Relaxed surfaces of ReAgTe4 (P21/c)

Miller indices refer to the conventional cell with roughly a = 6.7 Å, b = 6.7 Å, c = 6.7 Å, beta = 89.3°. A slab's termination, or an adsorbate's site, needn't be the most stable one. Unless it was free, the lattice is the bulk crystal's, which may come from another functional.

A (100) slab with H added as an adsorbate (4 Ag, 1 H, 4 Re and 16 Te atoms), relaxed in RPBE with the first 13 atoms held:
25
Lattice="6.8131 0 0 0 6.8468 0 0 0 28.2974" pbc="T T F"
Te 3.919 4.25 6.928
Te 6.562 5.699 6.87
Ag 2.392 6.561 7.239
Te 4.366 1.083 8.842
Te 0.997 2.525 8.782
Re 0.045 0.039 9.2
Re 3.464 3.542 9.498
Te 5.896 4.41 10.177
Te 2.453 5.962 10.189
Te 6.208 0.776 11.829
Te 2.802 2.713 12.002
Ag 3.585 0.05 12.936
Ag 0.113 3.474 12.862
Te 0.88 6.141 13.805
Te 4.279 4.219 13.93
Te 1.205 2.543 15.591
Te 4.56 0.96 15.67
Re 0.193 0.123 16.291
Re 3.636 3.425 16.437
Te 6.103 4.516 16.945
Te 2.657 5.9 17.067
Ag 1.375 3.316 18.526
H 3.397 0.836 18.823
Te 6.754 0.934 18.855
Te 4.024 2.427 18.981

A (100) slab with H added as an adsorbate (4 Ag, 1 H, 4 Re and 16 Te atoms), relaxed in RPBE with the first 13 atoms held:
25
Lattice="6.8131 0 0 0 6.8468 0 0 0 28.2974" pbc="T T F"
Te 3.919 4.25 6.928
Te 6.562 5.699 6.87
Ag 2.392 6.561 7.239
Te 4.366 1.083 8.842
Te 0.997 2.525 8.782
Re 0.045 0.039 9.2
Re 3.464 3.542 9.498
Te 5.896 4.41 10.177
Te 2.453 5.962 10.189
Te 6.208 0.776 11.829
Te 2.802 2.713 12.002
Ag 3.585 0.05 12.936
Ag 0.113 3.474 12.862
Te 0.878 6.135 13.83
Te 4.319 4.258 13.925
Te 4.749 1.092 15.567
Te 1.294 2.546 15.682
Re 0.358 0.113 16.38
Re 3.764 3.497 16.53
Te 2.86 6.014 16.815
Te 6.338 4.427 17.098
H 2.539 3.639 17.657
Ag 1.876 1.096 18.776
Te 6.074 0.337 18.899
Te 4.167 2.522 19.07

A (100) slab with Cl added as an adsorbate (4 Ag, 1 Cl, 4 Re and 16 Te atoms), relaxed in RPBE with the first 13 atoms held:
25
Lattice="6.8131 0 0 0 6.8468 0 0 0 28.2974" pbc="T T F"
Te 3.919 4.25 6.928
Te 6.562 5.699 6.87
Ag 2.392 6.561 7.239
Te 4.366 1.083 8.842
Te 0.997 2.525 8.782
Re 0.045 0.039 9.2
Re 3.464 3.542 9.498
Te 5.896 4.41 10.177
Te 2.453 5.962 10.189
Te 6.208 0.776 11.829
Te 2.802 2.713 12.002
Ag 3.585 0.05 12.936
Ag 0.113 3.474 12.862
Te 0.883 6.148 13.821
Te 4.31 4.217 13.925
Te 4.567 0.95 15.592
Te 1.204 2.563 15.791
Re 0.205 0.108 16.309
Re 3.636 3.478 16.465
Te 6.114 4.498 16.987
Te 2.648 5.939 17.019
Te 3.734 2.267 18.768
Te 6.344 0.826 18.88
Ag 0.554 3.253 19.485
Cl 1.632 5.225 20.349

A (100) slab with Cl added as an adsorbate (4 Ag, 1 Cl, 4 Re and 16 Te atoms), relaxed in RPBE with the first 13 atoms held:
25
Lattice="6.8131 0 0 0 6.8468 0 0 0 28.2974" pbc="T T F"
Te 3.919 4.25 6.928
Te 6.562 5.699 6.87
Ag 2.392 6.561 7.239
Te 4.366 1.083 8.842
Te 0.997 2.525 8.782
Re 0.045 0.039 9.2
Re 3.464 3.542 9.498
Te 5.896 4.41 10.177
Te 2.453 5.962 10.189
Te 6.208 0.776 11.829
Te 2.802 2.713 12.002
Ag 3.585 0.05 12.936
Ag 0.113 3.474 12.862
Te 0.88 6.148 13.819
Te 4.286 4.214 13.94
Te 1.186 2.567 15.597
Te 4.553 0.959 15.664
Re 0.185 0.128 16.294
Re 3.612 3.454 16.472
Te 6.086 4.525 16.97
Te 2.652 5.927 17.11
Ag 1.319 3.361 18.599
Te 6.735 0.941 18.841
Te 3.894 2.181 18.78
Cl 4.449 3.765 20.617

A (100) slab with Cl added as an adsorbate (4 Ag, 1 Cl, 4 Re and 16 Te atoms), relaxed in RPBE with the first 13 atoms held:
25
Lattice="6.8131 0 0 0 6.8468 0 0 0 28.2974" pbc="T T F"
Te 3.919 4.25 6.928
Te 6.562 5.699 6.87
Ag 2.392 6.561 7.239
Te 4.366 1.083 8.842
Te 0.997 2.525 8.782
Re 0.045 0.039 9.2
Re 3.464 3.542 9.498
Te 5.896 4.41 10.177
Te 2.453 5.962 10.189
Te 6.208 0.776 11.829
Te 2.802 2.713 12.002
Ag 3.585 0.05 12.936
Ag 0.113 3.474 12.862
Te 4.319 4.267 13.889
Te 0.894 6.171 13.888
Te 4.697 1.017 15.647
Te 1.367 2.507 15.66
Re 3.776 3.454 16.381
Re 0.352 0.151 16.543
Te 6.286 4.451 16.874
Te 2.823 5.941 17.045
Ag 1.795 1.785 18.505
Te 6.155 0.536 18.934
Te 4.679 3.19 18.92
Cl 2.713 2.366 20.751

A (100) slab (4 Ag, 4 Re and 16 Te atoms), relaxed in RPBE with the first 13 atoms held:
24
Lattice="6.8131 0 0 0 6.8468 0 0 0 28.2974" pbc="T T F"
Te 3.919 4.25 6.928
Te 6.562 5.699 6.87
Ag 2.392 6.561 7.239
Te 4.366 1.083 8.842
Te 0.997 2.525 8.782
Re 0.045 0.039 9.2
Re 3.464 3.542 9.498
Te 5.896 4.41 10.177
Te 2.453 5.962 10.189
Te 6.208 0.776 11.829
Te 2.802 2.713 12.002
Ag 3.585 0.05 12.936
Ag 0.113 3.474 12.862
Te 0.894 6.135 13.799
Te 4.298 4.19 13.978
Te 4.606 0.979 15.612
Te 1.23 2.551 15.62
Re 0.224 0.122 16.275
Re 3.638 3.459 16.6
Te 6.131 4.516 16.969
Te 2.69 5.947 17.027
Ag 1.299 3.18 18.579
Te 6.606 0.84 18.859
Te 3.931 2.227 18.9
